Relaxed structures from a DFT study of BCl3 adsorbed on TiN(111), with a full layer of O in the places of the next N

They can include metastable forms and reference structures, such as a clean host or a free molecule. Learned potentials proposed many of the starting structures, and made any amorphous part.

A slab (BCl3N36O24Ti48), relaxed in r2SCAN+rVV10 with the first 48 atoms held:
112
Lattice="10.3475 0 0 -5.1737 8.9612 0 0 0 30" pbc="T T F"
O 1.725 0 5
O 6.898 0 5
O -0.862 1.494 5
O 4.311 1.494 5
O 1.725 2.987 5
O 6.898 2.987 5
O -0.862 4.481 5
O 4.311 4.481 5
O -3.449 5.974 5
O 1.725 5.974 5
O -0.862 7.468 5
O 4.311 7.468 5
Ti 3.449 0 5.95
Ti 8.623 0 5.95
Ti 0.862 1.494 5.95
Ti 6.036 1.494 5.95
Ti -1.725 2.987 5.95
Ti 3.449 2.987 5.95
Ti 0.862 4.481 5.95
Ti 6.036 4.481 5.95
Ti -1.725 5.974 5.95
Ti 3.449 5.974 5.95
Ti -4.311 7.468 5.95
Ti 0.862 7.468 5.95
N 0 0 7.17
N 5.174 0 7.17
N 2.587 1.494 7.17
N 7.761 1.494 7.17
N 0 2.987 7.17
N 5.174 2.987 7.17
N -2.587 4.481 7.17
N 2.587 4.481 7.17
N 0 5.974 7.17
N 5.174 5.974 7.17
N -2.587 7.468 7.17
N 2.587 7.468 7.17
Ti 1.725 0 8.389
Ti 6.898 0 8.389
Ti -0.862 1.494 8.389
Ti 4.311 1.494 8.389
Ti 1.725 2.987 8.389
Ti 6.898 2.987 8.389
Ti -0.862 4.481 8.389
Ti 4.311 4.481 8.389
Ti -3.449 5.974 8.389
Ti 1.725 5.974 8.389
Ti -0.862 7.468 8.389
Ti 4.311 7.468 8.389
N 3.45 0.001 9.609
N 8.623 0.002 9.609
N 0.863 1.495 9.609
N 6.036 1.496 9.609
N -1.724 2.989 9.609
N 3.45 2.989 9.609
N 0.864 4.482 9.609
N 6.037 4.482 9.609
N -1.723 5.975 9.609
N 3.45 5.976 9.609
N -4.311 7.469 9.609
N 0.863 7.469 9.609
Ti 0.001 0.002 10.819
Ti 5.175 0.003 10.817
Ti 2.588 1.495 10.818
Ti 7.761 1.497 10.82
Ti 0.002 2.99 10.818
Ti 5.175 2.99 10.821
Ti -2.586 4.484 10.82
Ti 2.589 4.484 10.821
Ti 0.003 5.976 10.82
Ti 5.175 5.976 10.82
Ti -2.585 7.47 10.819
Ti 2.589 7.47 10.82
N 1.726 0.003 12.058
N 6.899 0.003 12.058
N -0.861 1.496 12.058
N 4.312 1.496 12.058
N 1.726 2.989 12.058
N 6.9 2.989 12.059
N -0.86 4.483 12.058
N 4.313 4.483 12.06
N -3.448 5.976 12.059
N 1.725 5.976 12.059
N -0.861 7.47 12.058
N 4.312 7.47 12.059
Ti 3.457 0.012 13.303
Ti 8.63 0.011 13.306
Ti 0.869 1.506 13.303
Ti 6.044 1.505 13.304
Ti -1.719 3 13.301
Ti 3.457 3 13.304
Ti 0.869 4.493 13.305
Ti 6.043 4.491 13.299
Ti -1.719 5.986 13.306
Ti 3.455 5.986 13.298
Ti -4.304 7.479 13.297
Ti 0.87 7.479 13.3
O -0.001 0.004 14.225
O 5.174 0.001 14.227
O 2.587 1.494 14.228
O 7.762 1.495 14.229
O 0.001 2.988 14.227
O 5.173 2.985 14.226
O -2.583 4.483 14.226
O 2.585 4.479 14.226
O 0.001 5.975 14.229
O 5.176 5.977 14.234
O -2.584 7.469 14.225
O 2.587 7.472 14.225
Cl 6.014 4.442 17.201
Cl 3.43 5.996 17.199
B 5.17 5.963 17.188
Cl -4.28 7.455 17.217

A slab (BCl3N36O24Ti48), relaxed in r2SCAN+rVV10 with the first 48 atoms held:
112
Lattice="10.3475 0 0 -5.1737 8.9612 0 0 0 30" pbc="T T F"
O 1.725 0 5
O 6.898 0 5
O -0.862 1.494 5
O 4.311 1.494 5
O 1.725 2.987 5
O 6.898 2.987 5
O -0.862 4.481 5
O 4.311 4.481 5
O -3.449 5.974 5
O 1.725 5.974 5
O -0.862 7.468 5
O 4.311 7.468 5
Ti 3.449 0 5.95
Ti 8.623 0 5.95
Ti 0.862 1.494 5.95
Ti 6.036 1.494 5.95
Ti -1.725 2.987 5.95
Ti 3.449 2.987 5.95
Ti 0.862 4.481 5.95
Ti 6.036 4.481 5.95
Ti -1.725 5.974 5.95
Ti 3.449 5.974 5.95
Ti -4.311 7.468 5.95
Ti 0.862 7.468 5.95
N 0 0 7.17
N 5.174 0 7.17
N 2.587 1.494 7.17
N 7.761 1.494 7.17
N 0 2.987 7.17
N 5.174 2.987 7.17
N -2.587 4.481 7.17
N 2.587 4.481 7.17
N 0 5.974 7.17
N 5.174 5.974 7.17
N -2.587 7.468 7.17
N 2.587 7.468 7.17
Ti 1.725 0 8.389
Ti 6.898 0 8.389
Ti -0.862 1.494 8.389
Ti 4.311 1.494 8.389
Ti 1.725 2.987 8.389
Ti 6.898 2.987 8.389
Ti -0.862 4.481 8.389
Ti 4.311 4.481 8.389
Ti -3.449 5.974 8.389
Ti 1.725 5.974 8.389
Ti -0.862 7.468 8.389
Ti 4.311 7.468 8.389
N 3.45 0.002 9.609
N 8.624 0.002 9.609
N 0.863 1.495 9.61
N 6.037 1.495 9.609
N -1.724 2.989 9.609
N 3.45 2.989 9.609
N 0.864 4.482 9.61
N 6.037 4.482 9.609
N -1.723 5.976 9.609
N 3.45 5.975 9.609
N -4.311 7.469 9.609
N 0.863 7.469 9.609
Ti 0.002 0.002 10.82
Ti 5.175 0.003 10.816
Ti 2.588 1.496 10.819
Ti 7.762 1.497 10.819
Ti 0.001 2.99 10.819
Ti 5.175 2.99 10.819
Ti -2.586 4.483 10.82
Ti 2.589 4.483 10.821
Ti 0.002 5.977 10.819
Ti 5.175 5.977 10.821
Ti -2.586 7.47 10.819
Ti 2.589 7.47 10.819
N 1.726 0.004 12.058
N 6.899 0.002 12.057
N -0.861 1.496 12.059
N 4.313 1.496 12.057
N 1.726 2.989 12.059
N 6.901 2.988 12.058
N -0.861 4.483 12.059
N 4.313 4.483 12.059
N -3.447 5.977 12.059
N 1.724 5.977 12.058
N -0.861 7.47 12.057
N 4.313 7.471 12.059
Ti 3.456 0.013 13.302
Ti 8.633 0.01 13.303
Ti 0.87 1.506 13.304
Ti 6.045 1.506 13.303
Ti -1.718 2.999 13.305
Ti 3.456 3.003 13.305
Ti 0.869 4.494 13.303
Ti 6.043 4.492 13.296
Ti -1.721 5.985 13.304
Ti 3.456 5.986 13.297
Ti -4.304 7.48 13.299
Ti 0.869 7.479 13.304
O 0.001 0.002 14.228
O 5.175 0.002 14.227
O 2.59 1.496 14.228
O 7.761 1.493 14.228
O 0.001 2.988 14.228
O 5.174 2.984 14.223
O -2.586 4.482 14.228
O 2.587 4.482 14.228
O -0.001 5.977 14.228
O 5.175 5.976 14.235
O -2.582 7.472 14.223
O 2.584 7.471 14.223
Cl 4.635 4.317 17.204
B 5.173 5.972 17.188
Cl -3.471 6.333 17.204
Cl 4.009 7.266 17.203

A slab (BCl3N36O24Ti48), relaxed in r2SCAN+rVV10 with the first 48 atoms held:
112
Lattice="10.3475 0 0 -5.1737 8.9612 0 0 0 30" pbc="T T F"
O 1.725 0 5
O 6.898 0 5
O -0.862 1.494 5
O 4.311 1.494 5
O 1.725 2.987 5
O 6.898 2.987 5
O -0.862 4.481 5
O 4.311 4.481 5
O -3.449 5.974 5
O 1.725 5.974 5
O -0.862 7.468 5
O 4.311 7.468 5
Ti 3.449 0 5.95
Ti 8.623 0 5.95
Ti 0.862 1.494 5.95
Ti 6.036 1.494 5.95
Ti -1.725 2.987 5.95
Ti 3.449 2.987 5.95
Ti 0.862 4.481 5.95
Ti 6.036 4.481 5.95
Ti -1.725 5.974 5.95
Ti 3.449 5.974 5.95
Ti -4.311 7.468 5.95
Ti 0.862 7.468 5.95
N 0 0 7.17
N 5.174 0 7.17
N 2.587 1.494 7.17
N 7.761 1.494 7.17
N 0 2.987 7.17
N 5.174 2.987 7.17
N -2.587 4.481 7.17
N 2.587 4.481 7.17
N 0 5.974 7.17
N 5.174 5.974 7.17
N -2.587 7.468 7.17
N 2.587 7.468 7.17
Ti 1.725 0 8.389
Ti 6.898 0 8.389
Ti -0.862 1.494 8.389
Ti 4.311 1.494 8.389
Ti 1.725 2.987 8.389
Ti 6.898 2.987 8.389
Ti -0.862 4.481 8.389
Ti 4.311 4.481 8.389
Ti -3.449 5.974 8.389
Ti 1.725 5.974 8.389
Ti -0.862 7.468 8.389
Ti 4.311 7.468 8.389
N 3.45 0.002 9.609
N 8.623 0.002 9.609
N 0.863 1.495 9.609
N 6.037 1.495 9.609
N -1.724 2.989 9.609
N 3.45 2.989 9.609
N 0.863 4.482 9.609
N 6.037 4.482 9.609
N -1.724 5.976 9.609
N 3.45 5.976 9.609
N -4.311 7.469 9.609
N 0.863 7.469 9.609
Ti 0.001 0.003 10.819
Ti 5.175 0.003 10.818
Ti 2.588 1.496 10.819
Ti 7.763 1.496 10.82
Ti 0.001 2.99 10.818
Ti 5.175 2.989 10.82
Ti -2.586 4.484 10.82
Ti 2.588 4.483 10.82
Ti 0.001 5.977 10.82
Ti 5.175 5.976 10.818
Ti -2.585 7.47 10.819
Ti 2.589 7.47 10.82
N 1.726 0.002 12.056
N 6.9 0.002 12.059
N -0.862 1.496 12.059
N 4.313 1.497 12.058
N 1.726 2.99 12.058
N 6.899 2.989 12.059
N -0.861 4.484 12.059
N 4.312 4.482 12.059
N -3.448 5.976 12.058
N 1.726 5.976 12.059
N -0.861 7.47 12.059
N 4.312 7.47 12.058
Ti 3.458 0.012 13.298
Ti 8.631 0.012 13.306
Ti 0.868 1.507 13.298
Ti 6.043 1.506 13.302
Ti -1.718 2.999 13.302
Ti 3.456 2.998 13.306
Ti 0.869 4.493 13.302
Ti 6.043 4.492 13.302
Ti -1.718 5.987 13.306
Ti 3.456 5.986 13.303
Ti -4.306 7.477 13.297
Ti 0.869 7.479 13.302
O 0.003 0.001 14.225
O 5.177 0.002 14.226
O 2.587 1.493 14.225
O 7.762 1.495 14.229
O 0 2.991 14.226
O 5.174 2.988 14.229
O -2.586 4.482 14.229
O 2.587 4.481 14.229
O 0 5.976 14.229
O 5.173 5.973 14.226
O -2.587 7.471 14.225
O 2.588 7.469 14.229
B 1.726 0.005 17.203
Cl 3.466 0.005 17.204
Cl 0.855 1.512 17.204
Cl 6.029 7.459 17.208

A slab (BCl3N36O24Ti48), relaxed in rev-vdW-DF2 with the first 48 atoms held:
112
Lattice="10.362 0 0 -5.181 8.9737 0 0 0 30.042" pbc="T T F"
O 1.727 0 5.007
O 6.908 0 5.007
O -0.863 1.496 5.007
O 4.317 1.496 5.007
O 1.727 2.991 5.007
O 6.908 2.991 5.007
O -0.863 4.487 5.007
O 4.317 4.487 5.007
O -3.454 5.982 5.007
O 1.727 5.982 5.007
O -0.863 7.479 5.007
O 4.317 7.479 5.007
Ti 3.454 0 5.958
Ti 8.635 0 5.958
Ti 0.863 1.496 5.958
Ti 6.045 1.496 5.958
Ti -1.727 2.991 5.958
Ti 3.454 2.991 5.958
Ti 0.863 4.487 5.958
Ti 6.045 4.487 5.958
Ti -1.727 5.982 5.958
Ti 3.454 5.982 5.958
Ti -4.317 7.479 5.958
Ti 0.863 7.479 5.958
N 0 0 7.18
N 5.181 0 7.18
N 2.591 1.496 7.18
N 7.772 1.496 7.18
N 0 2.991 7.18
N 5.181 2.991 7.18
N -2.591 4.487 7.18
N 2.591 4.487 7.18
N 0 5.982 7.18
N 5.181 5.982 7.18
N -2.591 7.479 7.18
N 2.591 7.479 7.18
Ti 1.727 0 8.401
Ti 6.908 0 8.401
Ti -0.863 1.496 8.401
Ti 4.317 1.496 8.401
Ti 1.727 2.991 8.401
Ti 6.908 2.991 8.401
Ti -0.863 4.487 8.401
Ti 4.317 4.487 8.401
Ti -3.454 5.982 8.401
Ti 1.727 5.982 8.401
Ti -0.863 7.479 8.401
Ti 4.317 7.479 8.401
N 3.455 0.002 9.622
N 8.636 0.002 9.622
N 0.864 1.497 9.622
N 6.045 1.498 9.622
N -1.726 2.993 9.622
N 3.455 2.993 9.622
N 0.865 4.489 9.622
N 6.045 4.489 9.622
N -1.726 5.984 9.622
N 3.455 5.984 9.622
N -4.317 7.48 9.622
N 0.865 7.48 9.622
Ti 0.001 0.003 10.835
Ti 5.183 0.003 10.833
Ti 2.592 1.498 10.834
Ti 7.773 1.499 10.835
Ti 0.002 2.994 10.833
Ti 5.183 2.995 10.835
Ti -2.589 4.49 10.835
Ti 2.593 4.49 10.835
Ti 0.002 5.986 10.835
Ti 5.183 5.986 10.835
Ti -2.589 7.481 10.835
Ti 2.593 7.481 10.835
N 1.729 0.003 12.072
N 6.909 0.003 12.073
N -0.862 1.498 12.073
N 4.319 1.498 12.073
N 1.728 2.993 12.073
N 6.91 2.993 12.073
N -0.862 4.489 12.073
N 4.319 4.489 12.073
N -3.452 5.985 12.073
N 1.727 5.985 12.073
N -0.862 7.481 12.073
N 4.319 7.481 12.073
Ti 3.46 0.01 13.321
Ti 8.641 0.009 13.323
Ti 0.869 1.507 13.321
Ti 6.051 1.507 13.32
Ti -1.722 3.002 13.318
Ti 3.461 3.003 13.321
Ti 0.87 4.498 13.321
Ti 6.05 4.497 13.313
Ti -1.722 5.993 13.323
Ti 3.46 5.992 13.313
Ti -4.312 7.489 13.313
Ti 0.871 7.489 13.318
O 0 0.003 14.253
O 5.182 0.001 14.255
O 2.591 1.496 14.255
O 7.772 1.497 14.255
O 0.001 2.993 14.255
O 5.18 2.991 14.253
O -2.588 4.489 14.253
O 2.59 4.486 14.253
O 0.001 5.984 14.255
O 5.182 5.984 14.259
O -2.588 7.48 14.252
O 2.591 7.481 14.253
Cl 6.054 4.478 17.311
Cl 3.436 5.999 17.311
B 5.184 5.994 17.299
Cl -4.299 7.506 17.309

A slab (BCl3N36O24Ti48), relaxed in vdW-DF2 with the first 48 atoms held:
112
Lattice="10.6041 0 0 -5.3021 9.1834 0 0 0 30.744" pbc="T T F"
O 1.768 0 5.124
O 7.069 0 5.124
O -0.883 1.531 5.124
O 4.418 1.531 5.124
O 1.768 3.061 5.124
O 7.069 3.061 5.124
O -0.883 4.592 5.124
O 4.418 4.592 5.124
O -3.535 6.122 5.124
O 1.768 6.122 5.124
O -0.883 7.653 5.124
O 4.418 7.653 5.124
Ti 3.534 0 6.098
Ti 8.837 0 6.098
Ti 0.883 1.531 6.098
Ti 6.186 1.531 6.098
Ti -1.768 3.061 6.098
Ti 3.534 3.061 6.098
Ti 0.883 4.592 6.098
Ti 6.186 4.592 6.098
Ti -1.768 6.122 6.098
Ti 3.534 6.122 6.098
Ti -4.418 7.653 6.098
Ti 0.883 7.653 6.098
N 0 0 7.348
N 5.302 0 7.348
N 2.651 1.531 7.348
N 7.953 1.531 7.348
N 0 3.061 7.348
N 5.302 3.061 7.348
N -2.651 4.592 7.348
N 2.651 4.592 7.348
N 0 6.122 7.348
N 5.302 6.122 7.348
N -2.651 7.653 7.348
N 2.651 7.653 7.348
Ti 1.768 0 8.597
Ti 7.069 0 8.597
Ti -0.883 1.531 8.597
Ti 4.418 1.531 8.597
Ti 1.768 3.061 8.597
Ti 7.069 3.061 8.597
Ti -0.883 4.592 8.597
Ti 4.418 4.592 8.597
Ti -3.535 6.122 8.597
Ti 1.768 6.122 8.597
Ti -0.883 7.653 8.597
Ti 4.418 7.653 8.597
N 3.535 0.001 9.847
N 8.837 0.002 9.847
N 0.884 1.532 9.847
N 6.186 1.532 9.847
N -1.767 3.062 9.847
N 3.535 3.062 9.847
N 0.885 4.593 9.847
N 6.186 4.593 9.846
N -1.766 6.123 9.847
N 3.535 6.124 9.846
N -4.418 7.654 9.847
N 0.884 7.654 9.847
Ti 0 0.002 11.085
Ti 5.302 0.002 11.084
Ti 2.651 1.531 11.085
Ti 7.953 1.533 11.086
Ti 0.001 3.063 11.084
Ti 5.303 3.063 11.086
Ti -2.65 4.594 11.086
Ti 2.652 4.593 11.086
Ti 0.002 6.124 11.086
Ti 5.303 6.124 11.084
Ti -2.65 7.654 11.086
Ti 2.653 7.655 11.086
N 1.769 0.003 12.35
N 4.419 4.594 12.35
N -3.532 6.125 12.35
N 4.419 7.656 12.35
N 7.07 0.003 12.351
N -0.882 1.533 12.351
N 4.419 1.532 12.351
N 1.768 3.063 12.351
N 7.071 3.063 12.35
N -0.882 4.594 12.351
N 1.768 6.125 12.35
N -0.882 7.655 12.351
Ti 3.544 0.014 13.64
Ti 8.846 0.013 13.643
Ti 0.892 1.545 13.64
Ti 6.194 1.546 13.64
Ti -1.76 3.077 13.637
Ti 3.544 3.077 13.641
Ti 0.892 4.607 13.641
Ti 6.193 4.605 13.63
Ti -1.761 6.137 13.643
Ti 3.543 6.136 13.629
Ti -4.411 7.666 13.63
Ti 0.893 7.667 13.637
O 0.001 0.004 14.56
O 5.303 0.003 14.562
O 2.652 1.532 14.562
O 7.955 1.533 14.563
O 0.002 3.064 14.562
O 5.302 3.062 14.56
O -2.648 4.596 14.56
O 2.652 4.592 14.56
O 0.002 6.125 14.563
O 5.304 6.125 14.564
O -2.648 7.656 14.56
O 2.653 7.658 14.559
Cl 6.155 4.581 17.666
Cl 3.539 6.148 17.666
B 5.299 6.12 17.656
Cl -4.4 7.63 17.665
